Relaxed surfaces of Hf5N2 (C2/c)

Miller indices refer to the conventional cell with roughly a = 14.3 Å, b = 5.5 Å, c = 6.1 Å, beta = 104.5°. A slab's termination, or an adsorbate's site, needn't be the most stable one. Unless it was free, the lattice is the bulk crystal's, which may come from another functional.

A (112) slab (50 Hf and 20 N atoms), relaxed in r2SCAN with the first 28 atoms held:
70
Lattice="7.6148 0 0 -2.5556 12.3178 0 0 0 26.3217" pbc="T T F"
N 5.28 1.988 11.447
N -0.844 9.405 11.437
Hf 1.242 0.873 12.417
Hf 4.854 5.81 12.441
Hf 6.785 3.252 12.532
Hf 0.761 10.629 12.453
Hf 2.779 8.196 12.56
N -0.551 5.477 12.655
N 3 10.419 12.687
Hf 5.834 0.326 12.81
Hf -0.331 7.7 12.781
Hf 3.762 2.705 12.925
Hf 1.687 5.267 12.888
Hf 5.209 10.085 12.9
N -0.277 1.59 13.895
N 3.292 6.491 13.905
Hf 1.329 2.814 14.912
Hf -0.746 5.376 14.875
Hf 2.866 10.314 14.9
Hf 3.347 0.382 15.019
Hf 4.797 7.755 14.99
N 3.567 2.604 15.145
N 5.075 9.981 15.113
Hf -2.319 12.203 15.24
Hf 3.846 4.83 15.268
Hf -0.301 9.771 15.347
Hf 5.777 2.271 15.359
Hf 1.774 7.209 15.383
N 6.964 1.378 7.642
Hf 4.775 1.564 7.64
N 0.862 8.739 7.59
Hf -1.318 9.062 7.644
Hf 2.672 4.052 7.651
Hf 0.676 6.565 7.701
Hf 4.209 11.485 7.702
Hf 1.538 1.138 8.016
Hf -0.337 3.552 7.992
Hf 3.089 8.585 8.026
Hf 1.157 10.919 7.993
Hf 5.167 6.048 8.066
N 1.16 4.884 8.988
N 4.714 9.787 8.981
Hf 6.821 1.291 10.022
Hf 4.772 3.67 10.041
Hf 2.766 6.11 9.975
Hf 0.681 8.673 9.99
Hf -1.386 11.063 10.048
N 1.454 0.948 10.185
N 5.031 5.905 10.211
Hf 1.632 3.173 10.34
Hf 3.678 0.769 10.398
Hf -0.39 5.606 10.438
Hf 5.256 8.139 10.359
Hf 3.19 10.53 10.461
N 5.349 6.098 16.365
N 1.291 10.995 16.382
Hf 3.496 2.467 17.342
Hf 1.37 5.002 17.395
Hf -0.637 7.269 17.366
Hf 4.989 9.845 17.363
Hf 2.774 12.254 17.435
Hf 5.836 4.389 17.61
Hf -0.275 11.796 17.631
Hf 0.161 1.889 17.75
Hf 3.797 6.842 17.683
Hf 1.678 9.348 17.735
N 5.63 2.181 17.769
N 1.595 7.176 17.823
N 1.687 3.104 18.078
N 3.305 10.417 18.304

A (22-1) slab (50 Hf and 20 N atoms), relaxed in r2SCAN with the first 28 atoms held:
70
Lattice="7.6148 0 0 -2.7857 12.4726 0 0 0 26.2194" pbc="T T F"
Hf 5.277 1.214 10.949
Hf 3.26 3.684 10.928
Hf 1.154 6.331 10.886
Hf -0.86 8.803 10.871
Hf 4.65 11.267 10.976
N -0.726 11.001 11.144
N 1.349 8.536 11.164
Hf 3.588 8.27 11.331
Hf 2.254 0.734 11.421
Hf 0.149 3.382 11.379
Hf 5.746 5.851 11.358
Hf 1.483 10.735 11.436
N 3.772 2.069 12.379
N 3.045 12.061 12.356
Hf 7.349 0.924 13.314
Hf 5.334 3.396 13.299
Hf 3.229 5.86 13.404
Hf 1.071 8.279 13.377
Hf -0.947 10.749 13.356
N -0.071 3.129 13.591
N 5.468 5.594 13.572
Hf 4.326 0.444 13.786
Hf 2.167 2.863 13.759
Hf 5.663 7.799 13.849
Hf 3.558 10.447 13.807
Hf 0.063 5.327 13.864
N 1.624 6.654 14.783
N -0.434 9.134 14.807
N 1.853 0.582 8.171
N 1.18 10.502 8.358
N 5.543 1.435 8.517
Hf 3.432 1.807 8.5
N 3.407 3.926 8.547
Hf -0.93 6.639 8.604
Hf 4.624 9.031 8.618
Hf 2.736 11.727 8.57
Hf 1.229 4.251 8.66
Hf 1.534 8.584 8.938
Hf -0.674 11.17 8.893
Hf 0.122 1.324 8.97
Hf 5.7 3.701 9.026
Hf 3.694 6.088 8.976
N -0.38 5.016 9.921
N 5.191 7.46 9.948
Hf -0.322 2.888 15.795
Hf 5.246 5.342 15.789
Hf 3.138 7.991 15.79
Hf 1.121 10.454 15.751
Hf 1.831 0.475 15.853
N 4.057 0.187 16.024
N 3.34 10.213 16.04
Hf 2.129 5.042 16.23
Hf 0.094 7.481 16.183
Hf -2.014 9.928 16.208
Hf 4.26 2.417 16.275
Hf 3.506 12.41 16.258
N 0.231 1.271 17.239
N 5.799 3.722 17.264
Hf -0.265 5.066 18.125
Hf 5.333 7.447 18.127
Hf 3.827 0.062 18.19
Hf 1.725 2.641 18.195
Hf 3.15 9.982 18.184
Hf 6.345 2.086 18.538
Hf 4.185 4.565 18.53
Hf 0.132 9.486 18.547
N 2.005 4.854 18.578
Hf 2.044 6.989 18.621
N -0.083 7.295 18.554
Hf -1.963 12.095 18.555

A (20-1) slab (20 Hf and 8 N atoms), relaxed in r2SCAN:
28
Lattice="5.5025 0 0 2.7512 8.12 0 0 0 25.3171" pbc="T T F"
N 1.404 4.058 7.862
Hf 2.338 2.472 8.708
Hf 2.245 5.686 8.736
Hf 5.104 4.024 8.803
Hf 5.098 7.299 8.837
Hf 5 0.798 8.869
N 4.131 2.422 10.105
N 6.904 7.347 10.098
Hf 3.168 0.838 11.308
Hf 3.259 4.069 11.338
Hf 5.913 5.75 11.323
Hf 5.923 2.384 11.392
Hf 3.185 7.313 11.418
N 1.392 0.809 12.667
N 4.11 5.701 12.65
Hf 5.082 4.126 13.925
Hf 5.069 7.317 13.899
Hf 5.092 0.761 13.994
Hf 2.244 2.441 13.979
Hf 2.335 5.672 14.009
N 6.874 4.088 15.212
N 6.852 7.283 15.219
Hf 6.005 5.712 16.448
Hf 5.901 2.486 16.514
Hf 3.155 7.331 16.48
Hf 3.257 0.824 16.581
Hf 3.165 4.038 16.609
N 4.098 2.452 17.455

A (11-1) slab (30 Hf and 12 N atoms), relaxed in r2SCAN:
42
Lattice="7.6148 0 0 3.4086 7.4707 0 0 0 26.635" pbc="T T F"
Hf 7.777 3.335 7.686
Hf 5.3 1.521 7.923
Hf 2.267 1.141 8.485
Hf 3.229 6.717 8.684
N 3.788 2.713 8.834
N 5.374 6.42 8.765
Hf 7.633 6.318 9.181
Hf 5.302 4.284 9.311
N 5.802 0.377 9.624
N 7.506 4.129 9.614
Hf 2.183 3.932 9.844
Hf 7.354 1.939 10.206
Hf 4.299 1.628 10.787
Hf 5.259 6.948 11.047
Hf 9.736 6.767 11.552
Hf 7.292 4.637 11.822
Hf 4.244 4.328 12.427
Hf 1.815 2.359 12.66
N 4.044 2.155 12.917
N 5.767 5.891 12.93
Hf 6.261 1.983 13.243
Hf 7.318 7.454 13.392
N 7.812 3.547 13.705
N 9.535 7.282 13.718
Hf 4.149 7.079 13.975
Hf 9.335 5.109 14.208
Hf 6.287 4.801 14.813
Hf 3.843 2.67 15.083
Hf 8.32 2.49 15.588
Hf 5.871 0.339 15.848
Hf 2.816 0.027 16.429
Hf 3.781 5.505 16.791
N 4.369 1.59 17.011
N 6.073 5.308 17.021
Hf 8.277 5.153 17.324
Hf 5.946 3.119 17.454
N 9.791 6.724 17.801
N 8.205 3.017 17.87
Hf 2.736 2.72 17.951
Hf 7.904 0.825 18.15
Hf 4.871 0.446 18.712
Hf 5.802 6.102 18.949

A (71-1) slab (60 Hf and 24 N atoms), relaxed in r2SCAN:
84
Lattice="8.2115 0 0 2.2008 14.7999 0 0 0 25.2643" pbc="T T F"
Hf 2.075 3.281 7.618
Hf 3.508 0.627 7.728
Hf 7.731 9.255 7.663
N 4.283 2.618 7.752
Hf 1.022 6.565 7.767
N 1.781 8.55 7.813
Hf 6.756 12.269 7.771
N 8.374 2.564 7.984
Hf 6.381 1.903 8.129
N 5.828 8.516 8.072
Hf 4.921 4.586 8.303
Hf 3.835 7.753 8.329
Hf 2.339 10.611 8.262
Hf 9.461 13.582 8.352
Hf 7.891 4.185 9.362
Hf 4.173 12.955 9.379
Hf 0.894 1.158 9.485
Hf 6.63 7.074 9.47
Hf 5.417 10.089 9.528
N 4.592 6.261 9.709
N 8.699 6.252 9.783
N 6.214 12.123 9.834
N 2.09 12.172 9.77
Hf 2.548 5.414 10.029
Hf 3.732 2.389 10.113
Hf 9.414 8.369 10.137
Hf 6.975 14.209 10.1
Hf 8.275 11.324 10.211
Hf 6.559 1.753 11.319
Hf 2.875 10.7 11.302
Hf 5.354 4.841 11.369
Hf 4.179 7.784 11.372
Hf 10.061 13.679 11.416
N 0.398 0.955 11.668
N 4.502 0.993 11.678
N 4.923 9.883 11.707
N 9.069 9.861 11.725
Hf 8.293 5.993 11.949
Hf 1.152 3.034 12.003
Hf 6.995 9.056 12.035
Hf 5.686 11.958 11.962
Hf 2.447 0.171 12.086
Hf 2.891 5.412 13.23
Hf 7.439 14.297 13.178
Hf 4.2 2.51 13.303
Hf 1.593 8.474 13.315
Hf 8.734 11.434 13.261
N 0.817 4.606 13.54
N 4.963 4.585 13.557
N 5.384 13.475 13.586
N 9.488 13.513 13.596
Hf 8.036 0.788 13.848
Hf 5.707 6.684 13.892
Hf 4.532 9.627 13.895
Hf 3.327 12.715 13.945
Hf 7.011 3.768 13.963
Hf 1.611 3.144 15.053
Hf 8.683 6.098 15.127
Hf 2.911 0.258 15.164
Hf 7.338 9.054 15.235
Hf 6.154 12.078 15.152
N 3.672 2.344 15.43
N 7.796 2.296 15.494
N 9.398 8.216 15.481
N 5.294 8.207 15.556
Hf 4.469 4.379 15.737
Hf 3.256 7.393 15.794
Hf 8.992 13.31 15.78
Hf 5.713 1.513 15.886
Hf 1.995 10.283 15.902
Hf 0.425 0.886 16.912
Hf 6.051 6.715 16.935
Hf 7.548 3.857 17.002
Hf 4.965 9.881 16.962
Hf 3.505 12.565 17.135
N 4.058 5.952 17.193
N 9.724 11.904 17.28
Hf 3.13 2.198 17.493
N 8.105 5.918 17.451
Hf 8.865 7.903 17.498
N 5.603 11.85 17.512
Hf 6.378 13.841 17.536
Hf 2.155 5.213 17.602
Hf 7.811 11.187 17.647

A (310) slab (30 Hf and 12 N atoms), relaxed in r2SCAN:
42
Lattice="6.0953 0 0 -1.7746 10.742 0 0 0 25.3302" pbc="T T F"
Hf 4.524 8.801 7.658
N -0.521 6.827 8.03
Hf 1.366 7.896 8.138
Hf 3.688 5.74 8.275
N -1.658 10.716 8.508
Hf 0.646 5.063 8.748
Hf 2.762 2.799 8.976
Hf -0.244 1.893 9.394
Hf 0.121 10.346 9.575
N 2.562 4.706 9.883
Hf 3.148 9.703 10.069
N 1.248 8.534 10.185
Hf -0.671 7.371 10.334
Hf 2.38 6.706 10.853
Hf 4.476 4.402 11.022
Hf 3.717 1.425 11.647
N 5.627 2.569 11.559
Hf 1.404 3.762 11.567
N 4.283 6.427 11.997
Hf 0.679 0.762 12.234
Hf 1.04 9.188 12.321
Hf 4.052 8.413 13.009
Hf 0.092 6.097 13.096
N 2.583 0.431 13.334
Hf 3.149 5.434 13.683
Hf 5.462 3.096 13.763
N 1.239 4.289 13.771
Hf 2.39 2.457 14.308
Hf 4.487 0.153 14.477
Hf -0.332 10.229 14.996
N 3.844 9.067 15.146
Hf 1.944 7.898 15.261
N 4.305 2.152 15.448
Hf -1.125 7.254 15.755
Hf 1.016 4.966 15.936
Hf 4.104 4.059 16.354
Hf 0.125 1.796 16.582
N 0.655 6.885 16.822
Hf 3.178 1.119 17.055
Hf 3.725 9.705 17.192
N 1.292 0.031 17.301
Hf 0.568 8.8 17.672

A (100) slab (40 Hf and 16 N atoms), relaxed in r2SCAN:
56
Lattice="6.0953 0 0 0 11.0049 0 0 0 28.7501" pbc="T T F"
Hf 1.449 5.208 7.749
Hf 4.496 5.797 7.749
Hf 2.511 2.464 8.939
Hf 5.532 3.173 8.943
Hf 2.484 7.832 8.943
Hf 5.559 8.541 8.939
N 4.312 1.371 9.469
N 1.264 9.634 9.469
N 1.306 4.154 9.618
N 4.354 6.851 9.618
Hf 0.125 0.425 10.226
Hf 3.172 10.58 10.226
Hf 3.178 5.107 10.364
Hf 0.13 5.898 10.364
Hf 4.19 2.363 11.6
Hf 1.141 3.161 11.609
Hf 4.189 7.844 11.609
Hf 1.143 8.642 11.6
N 6.067 1.374 12.266
N 3.019 9.631 12.266
N 3.02 4.108 12.354
N 6.067 6.897 12.354
Hf 1.863 0.399 12.922
Hf 4.911 10.606 12.922
Hf 4.923 5.086 13.003
Hf 1.876 5.919 13.003
Hf 5.844 2.24 14.375
Hf 2.797 3.207 14.375
Hf 5.844 7.798 14.375
Hf 2.797 8.765 14.375
Hf 0.67 5.086 15.747
Hf 3.718 5.919 15.747
Hf 3.73 0.399 15.828
Hf 0.683 10.606 15.828
N 2.574 4.108 16.396
N 5.622 6.897 16.396
N 5.622 1.374 16.484
N 2.574 9.631 16.484
Hf 4.452 3.161 17.141
Hf 1.405 7.844 17.141
Hf 1.403 2.363 17.15
Hf 4.451 8.642 17.15
Hf 2.416 5.107 18.386
Hf 5.463 5.898 18.386
Hf 5.469 0.425 18.524
Hf 2.421 10.58 18.524
N 4.287 4.154 19.132
N 1.24 6.851 19.132
N 1.282 1.371 19.281
N 4.329 9.634 19.281
Hf 3.082 2.464 19.811
Hf 0.062 3.173 19.807
Hf 3.109 7.832 19.807
Hf 0.035 8.541 19.811
Hf 4.145 5.208 21.001
Hf 1.097 5.797 21.001

A (31-1) slab (40 Hf and 16 N atoms), relaxed in r2SCAN:
56
Lattice="8.2115 0 0 1.3635 8.4643 0 0 0 27.9798" pbc="T T F"
Hf 8.429 1.538 7.681
Hf 4.244 5.159 8.154
Hf 8.509 7.18 8.241
N 5.008 3.252 8.579
N 0.909 3.257 8.667
Hf 2.953 2.393 8.786
Hf 7.083 4.072 8.795
N 3.797 0.418 9.288
Hf 5.761 1.293 9.329
Hf 3.181 8.047 9.262
N 7.899 0.375 9.354
Hf 1.645 4.975 9.856
Hf 5.924 6.864 10.062
Hf 0.36 2.08 10.605
Hf 4.65 3.938 10.842
Hf 8.779 7.662 11.181
Hf 3.402 1.096 11.461
Hf 7.49 4.775 11.973
N 1.324 5.688 11.992
N 5.452 5.656 11.974
Hf 3.381 6.517 12.04
Hf 6.216 1.911 12.597
N 4.153 2.783 12.674
N 8.271 2.786 12.676
Hf 2.081 3.691 12.7
Hf 6.171 7.363 13.208
Hf 0.808 0.804 13.466
Hf 4.894 4.519 13.861
Hf 9.205 6.328 14.119
Hf 3.716 1.578 14.513
Hf 7.929 3.483 14.772
Hf 3.806 7.156 15.28
N 1.735 8.064 15.306
N 5.829 8.061 15.304
Hf 6.52 0.472 15.383
Hf 2.506 4.33 15.94
N 4.564 5.159 15.987
N 8.647 5.19 16.006
Hf 6.609 6.071 16.007
Hf 1.122 1.286 16.519
Hf 5.32 3.184 16.799
Hf 1.238 6.909 17.138
Hf 4.164 0.303 17.375
Hf 8.176 3.983 17.918
Hf 4.243 5.872 18.124
N 4.837 2.007 18.625
Hf 6.974 1.089 18.651
N 0.727 1.964 18.692
Hf 2.706 2.8 18.718
Hf 7.017 6.775 19.185
Hf 2.935 8.454 19.194
N 4.979 7.59 19.313
N 9.091 7.595 19.401
Hf 5.591 3.666 19.738
Hf 1.644 5.688 19.826
Hf 4.307 0.845 20.299

A (110) slab (30 Hf and 12 N atoms), relaxed in r2SCAN:
42
Lattice="6.0953 0 0 -1.7746 7.4051 0 0 0 29.4215" pbc="T T F"
N 0.235 5.17 7.58
Hf -0.333 7.175 7.628
Hf 0.275 3.068 7.663
Hf 3.207 2.435 8.557
Hf 2.045 5.36 8.663
N 1.269 1.483 8.942
Hf -1.082 4.97 9.506
Hf 5.444 0.508 9.702
N 3.067 3.992 10.065
Hf 2.432 0.2 10.521
Hf 1.121 2.984 10.705
Hf 4.164 2.668 11.536
N 4.349 0.426 11.65
Hf 2.804 5.584 11.653
Hf -0.241 5.182 12.645
N -0.028 2.952 12.651
Hf 0.143 0.712 12.783
Hf 3.194 0.387 13.582
Hf 1.897 3.196 13.781
N -0.47 6.787 14.191
Hf 4.941 2.883 14.599
Hf 3.701 5.794 14.822
N 3.016 1.891 15.23
Hf 0.649 5.482 15.64
Hf 1.127 0.885 15.84
Hf 4.177 0.56 16.638
Hf 2.787 3.496 16.777
N 2.574 5.726 16.771
N -0.029 0.846 17.772
Hf -0.258 3.094 17.768
Hf 4.477 6.009 17.886
Hf 1.425 5.693 18.717
Hf 1.888 1.072 18.9
N -0.521 4.686 19.357
Hf 4.972 0.764 19.72
Hf 3.628 3.707 19.916
N 1.277 7.194 20.48
Hf 0.501 3.317 20.759
Hf -0.661 6.242 20.865
Hf 2.879 1.503 21.793
N 2.311 3.508 21.841
Hf 2.271 5.609 21.758

A (11-3) slab (60 Hf and 24 N atoms), relaxed in r2SCAN:
84
Lattice="7.6148 0 0 -0.2301 15.9722 0 0 0 25.2894" pbc="T T F"
Hf 1.951 4.783 7.704
Hf 1.844 14.191 7.667
Hf 1.805 1.522 7.801
N 0.123 6.26 7.762
Hf 1.649 7.806 7.788
Hf 1.678 11.156 7.791
N 0.113 12.684 7.799
N 3.957 14.324 8.039
N 4.045 4.729 8.082
Hf 6.247 4.683 8.231
Hf 6.071 14.183 8.16
Hf 6.448 1.501 8.334
Hf 6.323 7.882 8.306
Hf 6.292 11.091 8.344
Hf 3.911 3.057 9.428
Hf 3.768 12.656 9.427
Hf 3.833 6.305 9.525
Hf 3.794 9.535 9.501
Hf 3.668 15.886 9.512
N 6.118 3.138 9.748
N 2.339 1.506 9.846
N 6.041 9.457 9.757
N 2.202 11.094 9.827
Hf 0.741 3.084 10.101
Hf 0.676 6.32 10.127
Hf 0.659 9.495 10.148
Hf 0.669 12.737 10.114
Hf 0.579 15.877 10.144
Hf 5.914 1.495 11.328
Hf 5.896 7.875 11.343
Hf 5.871 4.663 11.422
Hf 5.829 10.999 11.411
Hf 5.793 14.327 11.402
N 4.347 6.292 11.721
N 0.502 7.886 11.708
N 0.397 14.257 11.693
N 4.182 15.859 11.675
Hf 2.884 1.527 11.977
Hf 2.729 7.843 11.984
Hf 2.703 11.139 11.982
Hf 2.83 4.705 12.077
Hf 2.622 14.301 12.069
Hf 0.293 6.259 13.212
Hf 0.271 12.636 13.22
Hf 0.394 3.121 13.306
Hf 0.239 9.437 13.313
Hf 0.19 15.797 13.308
N 2.621 3.078 13.582
N 6.391 4.672 13.569
N 6.326 11.078 13.615
N 2.496 12.679 13.596
Hf 4.842 3.089 13.946
Hf 4.867 6.301 13.867
Hf 4.714 12.609 13.887
Hf 4.679 15.938 13.878
Hf 4.824 9.469 13.961
Hf 2.464 1.469 15.141
Hf 2.314 11.059 15.146
Hf 2.447 4.644 15.162
Hf 2.383 7.881 15.188
Hf 2.224 14.2 15.175
N 0.784 9.458 15.444
N 4.697 1.508 15.532
N 4.619 7.826 15.542
N 0.691 15.843 15.463
Hf 6.944 1.429 15.789
Hf 6.905 4.659 15.765
Hf 6.84 11.051 15.778
Hf 6.827 7.907 15.862
Hf 6.74 14.28 15.862
Hf 4.216 15.846 16.945
Hf 4.415 3.082 16.984
Hf 4.29 9.463 16.956
Hf 4.491 6.282 17.058
Hf 4.437 12.754 17.13
N 6.692 6.235 17.208
N 6.551 12.613 17.25
Hf 1.474 3.158 17.501
N 3.001 4.704 17.527
Hf 1.319 9.442 17.489
N 2.78 14.252 17.491
Hf 1.215 15.781 17.498
Hf 1.173 6.182 17.585
Hf 1.049 12.746 17.623
